Relaxed point defects in SiMg2Se4 (I-4)

Each is one defect in a periodic cell, named by the atoms that it adds and removes. Nearby atoms may have rearranged, and its site needn't be the most stable one. Unless it was free, the lattice is the bulk crystal's, which may come from another functional.

One Se vacancy (Mg18Se35Si9), relaxed in r2SCAN:
62
Lattice="0 0 -11.357 8.4335 -8.4335 -5.6785 -16.867 0 11.357" pbc="T T T"
Se 6.771 -7.031 -12.802
Mg 2.83 -8.423 -11.304
Si 0.031 -5.606 -11.303
Se -1.357 -6.773 -9.902
Se 4.302 -6.774 -9.934
Se 1.397 -4.456 -9.878
Se -1.389 -1.127 -9.813
Mg 0.016 -8.427 -8.491
Mg -0.016 -2.799 -8.491
Mg 5.658 -8.377 -8.422
Se -3.905 -7.104 -7.085
Se 1.671 -7.058 -7.081
Se 3.978 -4.144 -7.06
Se -1.643 -4.166 -7.021
Se -3.998 -1.474 -7.034
Mg -5.227 -5.327 -5.873
Mg 0.045 -5.607 -5.654
Mg 5.576 -5.594 -5.614
Si -8.385 -2.862 -5.601
Si -2.752 -2.756 -5.603
Si -8.391 -8.088 -5.293
Se -1.373 -7.267 -4.232
Se 4.132 -7.28 -4.212
Se -9.697 -4.077 -4.177
Se 1.443 -3.934 -4.233
Se -7.028 -1.662 -4.207
Se -1.397 -1.585 -4.194
Se -4.09 -3.918 -4.132
Mg -8.344 -6.047 -3.134
Mg -2.719 -5.637 -2.76
Mg 2.793 -5.6 -2.796
Se -6.812 -4.499 -1.571
Se -4.375 -7.062 -1.408
Se 1.172 -6.995 -1.364
Se -12.421 -4.227 -1.383
Se -1.1 -4.212 -1.364
Se -10.067 -1.381 -1.407
Se -4.443 -1.377 -1.389
Mg -8.377 -2.932 -0.153
Mg -8.443 -8.394 0.023
Si -5.593 -5.686 -0.04
Si -11.212 -5.615 -0.019
Mg -2.742 -2.743 0.049
Si -5.627 -0.016 0.017
Mg -14.069 -2.759 0.06
Si -11.18 -0.015 0.053
Se -7.027 -1.249 1.349
Se -6.956 -6.795 1.428
Se -9.828 -4.449 1.38
Se -4.26 -4.448 1.362
Se -12.582 -1.126 1.475
Mg -11.199 -2.828 2.85
Mg -5.629 -2.817 2.814
Se -7.212 -4.242 4.321
Se -9.548 -1.505 4.332
Se -15.237 -1.416 4.291
Se -9.644 -7.001 4.394
Si -14.047 -2.771 5.709
Mg -11.191 -0.038 5.739
Se -12.682 -1.638 7.152
Mg -14.101 -0.019 8.606
Se -15.7 -1.133 10.248
